Relaxed structures: P4/nmm LaOF(100) on Cmcm CaPtO3(110)

3 cells of LaOF(100) on 2 of CaPtO3(110), with [011] along [001]; the film is strained by +4.3% and +3.3% in the plane and −3.1% along its normal. The learned potential PET-MAD placed the film on the substrate, for up to three pairs of terminations. DFT then relaxed up to 6 Å on each side of the interface, with the rest of the substrate held and the rest of the film rigid, and the same atoms of each slab alone.

The interface (32 Ca, 27 F, 27 La, 123 O and 32 Pt atoms), relaxed in r2SCAN+rVV10:
241
Lattice="0 7.3569 0 -10.3379 0 0 0 0 53.76" pbc="T T F"
O -7.044 3.848 6.543
O -1.875 3.848 6.543
O -7.042 7.208 6.542
O -1.873 7.208 6.542
Ca -5.908 1.849 6.965
Ca -0.739 1.849 6.965
O -9.153 5.524 7.259
O -3.984 5.524 7.259
Pt -8.517 3.723 7.72
Pt -3.348 3.723 7.72
Pt -8.515 7.325 7.718
Pt -3.346 7.325 7.718
O -7.856 1.846 8.016
O -2.688 1.846 8.016
Ca -6.093 5.526 7.988
Ca -0.924 5.526 7.988
O -5.223 0.323 8.761
O -0.054 0.323 8.761
O -5.221 3.361 8.76
O -0.052 3.361 8.76
O -8.089 3.976 9.642
O -2.92 3.976 9.642
O -8.092 7.058 9.64
O -2.923 7.058 9.64
Ca -6.867 1.84 10.003
Ca -1.698 1.84 10.003
O -5.356 5.518 10.314
O -0.187 5.518 10.314
Pt -9.776 3.679 10.677
Pt -4.607 3.679 10.677
Pt -9.777 7.355 10.676
Pt -4.607 7.355 10.676
O -9.006 1.838 10.952
O -3.837 1.838 10.952
Ca -7.371 5.518 11.373
Ca -2.202 5.518 11.373
O -6.296 0.347 11.792
O -1.127 0.347 11.792
O -6.296 3.331 11.792
O -1.127 3.331 11.792
O -9.044 4.026 12.564
O -3.875 4.026 12.564
O -9.044 7.009 12.564
O -3.875 7.009 12.564
Ca -7.898 1.839 12.93
Ca -2.729 1.839 12.93
O -6.342 5.518 13.426
O -1.173 5.518 13.426
Pt -5.563 0 13.675
Pt -0.394 0 13.675
Pt -5.563 3.679 13.675
Pt -0.394 3.679 13.675
O -9.953 1.839 13.923
O -4.784 1.839 13.923
Ca -8.398 5.518 14.42
Ca -3.228 5.518 14.42
O -7.251 0.347 14.785
O -2.082 0.347 14.785
O -7.251 3.331 14.785
O -2.082 3.331 14.785
O -9.999 4.026 15.558
O -4.83 4.026 15.558
O -9.999 7.009 15.558
O -4.83 7.009 15.558
Ca -8.853 1.839 15.923
Ca -3.684 1.839 15.923
O -7.297 5.518 16.42
O -2.128 5.518 16.42
Pt -6.518 0 16.668
Pt -1.349 0 16.668
Pt -6.518 3.679 16.668
Pt -1.349 3.679 16.668
O -5.739 1.839 16.917
O -0.57 1.839 16.917
Ca -9.352 5.518 17.413
Ca -4.184 5.518 17.413
O -8.206 0.347 17.779
O -3.037 0.347 17.779
O -8.206 3.331 17.779
O -3.037 3.331 17.779
O -5.785 4.026 18.551
O -0.616 4.026 18.551
O -5.785 7.009 18.551
O -0.616 7.009 18.551
Ca -9.808 1.839 18.917
Ca -4.639 1.839 18.917
O -8.252 5.518 19.413
O -3.083 5.518 19.413
Pt -7.473 0 19.662
Pt -2.304 0 19.662
Pt -7.473 3.679 19.662
Pt -2.304 3.679 19.662
O -6.694 1.839 19.91
O -1.525 1.839 19.91
Ca -10.307 5.518 20.406
Ca -5.138 5.518 20.406
O -9.161 0.347 20.772
O -3.992 0.347 20.772
O -9.161 3.331 20.772
O -3.992 3.331 20.772
O -6.74 4.026 21.545
O -1.571 4.026 21.545
O -6.74 7.009 21.545
O -1.571 7.009 21.545
Ca -5.594 1.839 21.91
Ca -0.425 1.839 21.91
O -9.207 5.518 22.407
O -4.038 5.518 22.407
Pt -8.428 0 22.655
Pt -3.259 0 22.655
Pt -8.428 3.679 22.655
Pt -3.259 3.679 22.655
O -7.649 1.839 22.904
O -2.48 1.839 22.904
Ca -6.093 5.518 23.4
Ca -0.925 5.518 23.4
O -10.116 0.347 23.765
O -4.947 0.347 23.765
O -10.116 3.331 23.765
O -4.947 3.331 23.765
O -7.68 4.028 24.518
O -2.506 4.008 24.541
O -7.702 7.007 24.536
O -2.55 7.006 24.542
Ca -6.56 1.82 24.891
Ca -1.409 1.81 24.938
O -10.158 5.52 25.388
O -4.994 5.52 25.388
Pt -9.354 3.688 25.62
Pt -4.202 3.676 25.63
Pt -9.388 7.354 25.65
Pt -4.224 7.353 25.662
O -8.605 1.839 25.878
O -3.444 1.832 25.966
Ca -7.073 5.525 26.4
Ca -1.886 5.545 26.379
O -5.892 3.394 26.634
O -0.649 3.361 26.704
O -0.714 0.35 26.792
O -5.884 0.373 26.818
O -8.62 3.999 27.487
O -3.49 3.958 27.517
O -8.628 7.003 27.505
O -3.512 6.956 27.523
Ca -7.622 1.797 27.922
Ca -2.448 1.727 28.113
O -0.737 5.441 28.329
O -5.95 5.457 28.373
Pt -5.256 3.54 28.575
Pt -0.036 3.566 28.586
Pt -10.307 7.275 28.666
Pt -5.221 7.308 28.653
O -4.533 1.793 29.022
O -9.609 1.789 29.085
Ca -2.75 5.323 29.339
Ca -7.94 5.532 29.475
O -1.749 0.118 29.591
O -6.909 0.296 29.646
O -6.878 3.301 29.635
O -1.551 3.3 29.68
F -4.483 6.625 30.455
O -9.529 6.811 30.535
La -7.947 1.643 31.28
F -7.219 5.186 31.603
O -2.604 5.024 31.717
La -1.198 7.037 31.737
La -4.915 4.288 31.766
O -5.845 2.268 31.971
F -0.113 1.808 32.275
La -1.533 3.586 33.332
O -7.46 0.552 33.434
F -8.6 3.304 33.438
O -0.312 5.665 33.503
F -2.409 0.728 33.586
La -4.971 0.981 33.561
O -3.851 3.212 33.574
La -8.289 5.745 33.669
F -5.519 5.721 33.652
La -8.14 1.786 35.425
F -0.444 2.06 35.435
O -5.696 2.025 35.475
La -4.591 4.287 35.546
O -2.174 4.532 35.477
La -1.197 6.734 35.538
F -7.307 4.514 35.563
O -9.121 6.949 35.554
F -3.901 6.896 35.605
O -7.309 0.736 37.477
F -2.165 0.776 37.478
La -4.877 0.946 37.476
F -9.057 3.228 37.478
O -3.864 3.188 37.477
La -1.431 3.399 37.476
O -0.417 5.64 37.477
F -5.611 5.681 37.478
La -8.323 5.851 37.476
La -8.067 1.824 39.444
O -5.636 2.033 39.443
F -0.44 1.996 39.445
La -4.621 4.277 39.444
F -7.332 4.448 39.445
O -2.191 4.486 39.443
La -1.175 6.729 39.444
O -9.082 6.938 39.443
F -3.886 6.901 39.445
O -7.309 0.736 41.41
F -2.165 0.776 41.411
La -4.877 0.946 41.409
F -9.057 3.228 41.411
O -3.864 3.188 41.41
La -1.431 3.399 41.409
O -0.417 5.64 41.41
F -5.611 5.681 41.411
La -8.323 5.851 41.409
La -8.078 1.823 43.33
La -4.632 4.275 43.33
La -1.186 6.727 43.33
O -5.647 2.043 43.375
F -0.457 2.015 43.387
F -7.348 4.468 43.387
O -2.201 4.495 43.375
O -9.093 6.948 43.375
F -3.903 6.92 43.387
F -2.178 0.787 45.348
F -9.07 3.239 45.348
F -5.624 5.692 45.348
O -7.351 0.789 45.37
O -3.905 3.242 45.37
O -0.459 5.694 45.37
La -4.913 1.008 45.465
La -1.467 3.461 45.465
La -8.359 5.913 45.465
La -8.121 1.899 47.182
F -0.472 2.044 47.249
O -5.78 2.233 47.248
La -4.675 4.351 47.182
F -7.364 4.496 47.249
O -2.334 4.685 47.248
La -1.229 6.804 47.182
F -3.918 6.949 47.249
O -9.226 7.137 47.248

The strained slab of P4/nmm LaOF(100) alone (27 F, 27 La and 27 O atoms), relaxed in r2SCAN+rVV10:
81
Lattice="0 7.3569 0 -10.3379 0 0 0 0 28.8" pbc="T T F"
F -0.435 2.007 6.628
O -5.755 2.213 6.586
F -7.322 4.462 6.629
O -2.308 4.666 6.586
F -3.877 6.913 6.629
O -9.2 7.118 6.585
La -8.113 1.875 6.701
La -4.668 4.328 6.702
La -1.221 6.781 6.702
La -4.89 0.992 8.383
La -1.445 3.445 8.382
La -8.336 5.897 8.383
O -7.32 0.762 8.479
F -2.152 0.77 8.513
F -9.044 3.222 8.511
O -3.875 3.215 8.479
F -5.596 5.676 8.512
O -0.428 5.667 8.479
La -8.07 1.82 10.505
O -5.637 2.046 10.463
F -0.441 2.013 10.467
La -4.624 4.273 10.505
F -7.333 4.466 10.466
O -2.191 4.498 10.463
La -1.178 6.725 10.505
F -3.887 6.918 10.466
O -9.082 6.95 10.464
O -7.292 0.727 12.433
F -2.148 0.767 12.434
La -4.86 0.938 12.432
F -9.04 3.22 12.434
O -3.846 3.179 12.433
La -1.414 3.39 12.432
O -0.4 5.632 12.433
F -5.594 5.672 12.434
La -8.306 5.842 12.432
La -8.05 1.816 14.4
O -5.619 2.025 14.399
F -0.423 1.987 14.4
La -4.604 4.268 14.4
F -7.315 4.44 14.4
O -2.173 4.477 14.399
La -1.158 6.72 14.4
O -9.065 6.929 14.399
F -3.869 6.892 14.4
O -7.292 0.727 16.366
F -2.148 0.767 16.367
La -4.86 0.938 16.365
F -9.04 3.22 16.367
O -3.846 3.179 16.366
La -1.414 3.39 16.365
O -0.4 5.632 16.366
F -5.594 5.672 16.367
La -8.306 5.842 16.365
La -8.061 1.814 18.286
O -5.63 2.035 18.331
F -0.439 2.007 18.343
La -4.615 4.267 18.286
F -7.331 4.459 18.343
O -2.184 4.487 18.331
La -1.169 6.719 18.286
O -9.076 6.939 18.331
F -3.885 6.912 18.343
O -7.333 0.781 20.326
F -2.161 0.778 20.303
F -9.053 3.231 20.303
O -3.888 3.233 20.326
F -5.607 5.683 20.303
O -0.442 5.686 20.326
La -4.896 1 20.42
La -1.45 3.452 20.42
La -8.342 5.905 20.42
La -8.104 1.891 22.138
La -4.658 4.343 22.138
La -1.212 6.795 22.138
F -0.455 2.036 22.205
O -5.763 2.224 22.204
F -7.347 4.488 22.205
O -2.317 4.676 22.204
F -3.901 6.94 22.205
O -9.209 7.129 22.204

The interface (32 Ca, 27 F, 27 La, 123 O and 32 Pt atoms), relaxed in r2SCAN+rVV10:
241
Lattice="0 7.3569 0 -10.3379 0 0 0 0 56" pbc="T T F"
O -9.605 0.928 7.279
O -4.436 0.928 7.279
O -7.191 4.321 7.836
O -2.022 4.321 7.836
Ca -6.016 2.398 7.949
Ca -0.847 2.398 7.949
O -9.485 5.71 8.534
O -4.316 5.71 8.534
Pt -8.913 0.264 8.899
Pt -3.744 0.264 8.899
Pt -8.693 3.95 8.964
Pt -3.524 3.95 8.964
O -7.96 2.01 9.073
O -2.792 2.01 9.073
Ca -6.332 5.598 9.555
Ca -1.163 5.598 9.555
O -5.327 3.416 10.027
O -0.158 3.416 10.027
O -5.32 0.347 10.105
O -0.151 0.347 10.105
O -8.075 7.033 10.799
O -2.906 7.033 10.799
O -8.115 3.99 10.868
O -2.946 3.99 10.868
Ca -6.946 1.832 11.137
Ca -1.777 1.832 11.137
O -5.365 5.515 11.665
O -0.196 5.515 11.665
Pt -9.793 3.674 11.937
Pt -4.623 3.674 11.937
Pt -9.754 7.351 11.947
Pt -4.585 7.351 11.947
O -8.997 1.837 12.173
O -3.828 1.837 12.173
Ca -7.418 5.553 12.646
Ca -2.249 5.553 12.646
O -6.296 0.347 13.04
O -1.127 0.347 13.04
O -6.296 3.331 13.04
O -1.127 3.331 13.04
O -9.044 4.026 13.812
O -3.875 4.026 13.812
O -9.044 7.009 13.812
O -3.875 7.009 13.812
Ca -7.898 1.839 14.178
Ca -2.729 1.839 14.178
O -6.342 5.518 14.674
O -1.173 5.518 14.674
Pt -5.563 0 14.922
Pt -0.394 0 14.922
Pt -5.563 3.679 14.922
Pt -0.394 3.679 14.922
O -9.953 1.839 15.171
O -4.784 1.839 15.171
Ca -8.398 5.518 15.667
Ca -3.228 5.518 15.667
O -7.251 0.347 16.033
O -2.082 0.347 16.033
O -7.251 3.331 16.033
O -2.082 3.331 16.033
O -9.999 4.026 16.805
O -4.83 4.026 16.805
O -9.999 7.009 16.805
O -4.83 7.009 16.805
Ca -8.853 1.839 17.171
Ca -3.684 1.839 17.171
O -7.297 5.518 17.667
O -2.128 5.518 17.667
Pt -6.518 0 17.916
Pt -1.349 0 17.916
Pt -6.518 3.679 17.916
Pt -1.349 3.679 17.916
O -5.739 1.839 18.164
O -0.57 1.839 18.164
Ca -9.352 5.518 18.661
Ca -4.184 5.518 18.661
O -8.206 0.347 19.026
O -3.037 0.347 19.026
O -8.206 3.331 19.026
O -3.037 3.331 19.026
O -5.785 4.026 19.799
O -0.616 4.026 19.799
O -5.785 7.009 19.799
O -0.616 7.009 19.799
Ca -9.808 1.839 20.165
Ca -4.639 1.839 20.165
O -8.252 5.518 20.661
O -3.083 5.518 20.661
Pt -7.473 0 20.909
Pt -2.304 0 20.909
Pt -7.473 3.679 20.909
Pt -2.304 3.679 20.909
O -6.694 1.839 21.158
O -1.525 1.839 21.158
Ca -10.307 5.518 21.654
Ca -5.138 5.518 21.654
O -9.161 0.347 22.02
O -3.992 0.347 22.02
O -9.161 3.331 22.02
O -3.992 3.331 22.02
O -6.74 4.026 22.792
O -1.571 4.026 22.792
O -6.74 7.009 22.792
O -1.571 7.009 22.792
Ca -5.594 1.839 23.158
Ca -0.425 1.839 23.158
O -9.207 5.518 23.654
O -4.038 5.518 23.654
Pt -8.428 0 23.903
Pt -3.259 0 23.903
Pt -8.428 3.679 23.903
Pt -3.259 3.679 23.903
O -7.649 1.839 24.151
O -2.48 1.839 24.151
Ca -6.093 5.518 24.648
Ca -0.925 5.518 24.648
O -10.116 0.347 25.013
O -4.947 0.347 25.013
O -10.116 3.331 25.013
O -4.947 3.331 25.013
O -7.691 4.031 25.789
O -2.522 4.024 25.782
O -7.703 7.01 25.768
O -2.521 7.008 25.776
Ca -6.554 1.823 26.124
Ca -1.378 1.83 26.17
O -10.155 5.509 26.655
O -4.997 5.526 26.656
Pt -4.214 0.009 26.857
Pt -9.371 3.671 26.909
Pt -4.196 3.692 26.881
Pt -9.39 7.355 26.867
O -8.607 1.835 27.096
O -3.436 1.848 27.141
Ca -7.033 5.506 27.741
Ca -1.808 5.46 27.71
O -5.93 0.349 27.937
O -0.72 0.289 28.04
O -0.69 3.292 28.029
O -5.862 3.386 27.968
O -8.588 7.045 28.662
O -3.454 7.025 28.677
O -8.594 3.967 28.799
O -3.484 4.005 28.77
Ca -7.544 1.803 29.09
Ca -2.332 1.798 29.177
O -5.961 5.404 29.819
O -0.645 5.399 29.77
Pt -5.072 7.212 29.798
Pt -5.212 3.437 29.852
Pt -10.093 7.183 29.901
Pt -10.264 3.495 29.973
O -4.393 1.706 30.115
O -9.444 1.682 30.266
Ca -2.64 5.152 30.76
O -6.724 2.88 30.932
O -1.645 3.058 30.889
Ca -7.931 4.9 31.045
O -4.035 6.731 31.308
O -9.053 6.82 31.484
O -9.579 3.645 31.909
La -8.205 1.384 32.744
F -4.024 3.457 33.026
O -2.271 5.596 33.036
F -7.099 5.083 33.057
La -1.366 3.449 33.219
O -6.115 0.566 33.275
La -4.799 5.954 33.302
F -0.252 1.288 33.533
La -5.064 1.981 34.811
O -7.569 2.452 34.81
La -1.433 6.876 34.846
F -8.949 7.098 34.949
O -0.348 4.667 34.97
O -3.859 7.186 34.99
F -2.366 2.265 35.109
La -8.316 4.664 35.128
F -5.631 4.614 35.278
F -0.445 1.036 36.924
O -5.716 1.05 36.887
La -8.137 1.272 36.902
O -2.17 5.915 36.929
O -9.1 3.482 37.005
La -1.23 3.67 37.006
F -7.377 5.967 37.002
La -4.601 6.139 37.01
F -3.853 3.564 37.104
La -4.889 2.126 38.93
O -7.322 2.337 38.931
F -2.177 2.296 38.932
La -8.335 4.578 38.93
F -5.623 4.749 38.932
O -0.43 4.789 38.931
La -1.443 7.031 38.93
F -9.069 7.201 38.932
O -3.876 7.241 38.931
O -5.648 1.039 40.897
F -0.452 1.076 40.899
La -8.079 1.248 40.898
O -9.095 3.491 40.897
F -3.898 3.529 40.899
La -1.187 3.7 40.898
O -2.203 5.944 40.897
F -7.344 5.981 40.899
La -4.633 6.153 40.898
La -4.889 2.126 42.863
O -7.322 2.337 42.864
F -2.177 2.296 42.865
La -8.335 4.578 42.863
F -5.623 4.749 42.865
O -0.43 4.789 42.864
La -1.443 7.031 42.863
F -9.069 7.201 42.865
O -3.876 7.241 42.864
O -5.659 1.029 44.829
F -0.469 1.057 44.841
La -8.09 1.25 44.784
O -9.105 3.481 44.829
F -3.914 3.509 44.841
La -1.198 3.702 44.784
O -2.213 5.934 44.829
F -7.36 5.962 44.841
La -4.644 6.154 44.784
O -7.363 2.283 46.824
F -2.19 2.285 46.801
F -5.636 4.738 46.801
O -0.471 4.735 46.824
F -9.082 7.19 46.801
O -3.917 7.188 46.824
La -4.925 2.064 46.918
La -8.371 4.516 46.918
La -1.479 6.968 46.918
La -8.133 1.173 48.636
La -1.241 3.625 48.636
La -4.687 6.078 48.636
O -5.792 0.84 48.702
F -0.484 1.028 48.703
O -9.238 3.292 48.702
F -3.93 3.481 48.703
O -2.346 5.744 48.702
F -7.376 5.933 48.703
